Relaxed crystal structures

DyYFe2O6 (Pmc21), relaxed in r2SCAN+U:
{"group": "Pmc2_1", "cell": {"a": 7.624, "b": 5.279, "c": 5.599}, "sites": [["Dy", "2a", 0, 0.2302, 0], ["Y", "2b", 0.5, 0.2688, 0.1382], ["Fe", "4c", 0.2496, 0.2503, 0.5693], ["O", "2a", 0, 0.3635, 0.6098], ["O", "2b", 0.5, 0.1375, 0.5284], ["O", "4c", 0.1913, 0.0566, 0.2655], ["O", "4c", 0.3076, 0.4423, 0.874]]}

LaPrFe2O6 (Pmc21), relaxed in r2SCAN+U:
{"group": "Pmc2_1", "cell": {"a": 7.849, "b": 5.533, "c": 5.597}, "sites": [["Pr", "2a", 0, 0.2395, 0], ["La", "2b", 0.5, 0.2576, 0.0785], ["Fe", "4c", 0.2487, 0.2509, 0.5424], ["O", "2a", 0, 0.3321, 0.5631], ["O", "2b", 0.5, 0.1732, 0.5261], ["O", "4c", 0.2053, 0.0353, 0.2576], ["O", "4c", 0.2906, 0.4621, 0.8319]]}

BaLaFe2O6 (P4/mmm), relaxed in r2SCAN+U:
{"group": "P4/mmm", "cell": {"a": 3.944, "c": 7.843}, "sites": [["La", "1a", 0, 0, 0], ["Ba", "1b", 0, 0, 0.5], ["Fe", "2h", 0.5, 0.5, 0.2497], ["O", "1c", 0.5, 0.5, 0], ["O", "1d", 0.5, 0.5, 0.5], ["O", "4i", 0, 0.5, 0.2305]]}

Fe2ThUO6 (Pmc21), relaxed in r2SCAN+U:
{"group": "Pmc2_1", "cell": {"a": 7.623, "b": 5.424, "c": 5.993}, "sites": [["U", "2a", 0, 0.2229, 0], ["Th", "2b", 0.5, 0.278, 0.182], ["Fe", "4c", 0.2462, 0.2504, 0.5935], ["O", "2a", 0, 0.3929, 0.6456], ["O", "2b", 0.5, 0.1233, 0.5533], ["O", "4c", 0.1827, 0.072, 0.2718], ["O", "4c", 0.3107, 0.4293, 0.912]]}

MgThO3 (Pnma), no spin, relaxed in r2SCAN+U:
{"group": "Pnma", "cell": {"a": 5.775, "b": 7.811, "c": 5.456}, "sites": [["Th", "4c", 0.0669, 0.25, 0.983], ["Mg", "4b", 0, 0, 0.5], ["O", "4c", 0.4578, 0.25, 0.1139], ["O", "8d", 0.3086, 0.059, 0.6913]]}

LaCeFe2O6 (Pmc21), relaxed in r2SCAN+U:
{"group": "Pmc2_1", "cell": {"a": 7.843, "b": 5.526, "c": 5.605}, "sites": [["Ce", "2a", 0, 0.2412, 0], ["La", "2b", 0.5, 0.2589, 0.087], ["Fe", "4c", 0.2482, 0.2504, 0.5477], ["O", "2a", 0, 0.3371, 0.57], ["O", "2b", 0.5, 0.1717, 0.5298], ["O", "4c", 0.2027, 0.0408, 0.2566], ["O", "4c", 0.2904, 0.4588, 0.8388]]}

LaCeFe2O6 (Pmc21), relaxed in HSE06:
{"group": "Pmc2_1", "cell": {"a": 7.822, "b": 5.509, "c": 5.594}, "sites": [["Ce", "2a", 0, 0.2411, 0], ["La", "2b", 0.5, 0.2592, 0.0836], ["Fe", "4c", 0.2486, 0.2501, 0.5437], ["O", "2a", 0, 0.3338, 0.5662], ["O", "2b", 0.5, 0.1716, 0.5254], ["O", "4c", 0.2048, 0.0385, 0.2551], ["O", "4c", 0.2913, 0.4612, 0.8334]]}

TbAcFe2O6 (Pmc21), relaxed in r2SCAN+U:
{"group": "Pmc2_1", "cell": {"a": 7.878, "b": 5.476, "c": 5.621}, "sites": [["Tb", "2a", 0, 0.2372, 0], ["Ac", "2b", 0.5, 0.2579, 0.0966], ["Fe", "4c", 0.2378, 0.2554, 0.559], ["O", "2a", 0, 0.355, 0.5991], ["O", "2b", 0.5, 0.1938, 0.5548], ["O", "4c", 0.1904, 0.0421, 0.2694], ["O", "4c", 0.2765, 0.4531, 0.8586]]}

LaNdFe2O6 (Pmc21), relaxed in r2SCAN+U:
{"group": "Pmc2_1", "cell": {"a": 7.832, "b": 5.51, "c": 5.601}, "sites": [["Nd", "2a", 0, 0.2384, 0], ["La", "2b", 0.5, 0.2583, 0.086], ["Fe", "4c", 0.2474, 0.2514, 0.5471], ["O", "2a", 0, 0.3374, 0.572], ["O", "2b", 0.5, 0.1733, 0.5308], ["O", "4c", 0.2022, 0.038, 0.2601], ["O", "4c", 0.2901, 0.4591, 0.8397]]}
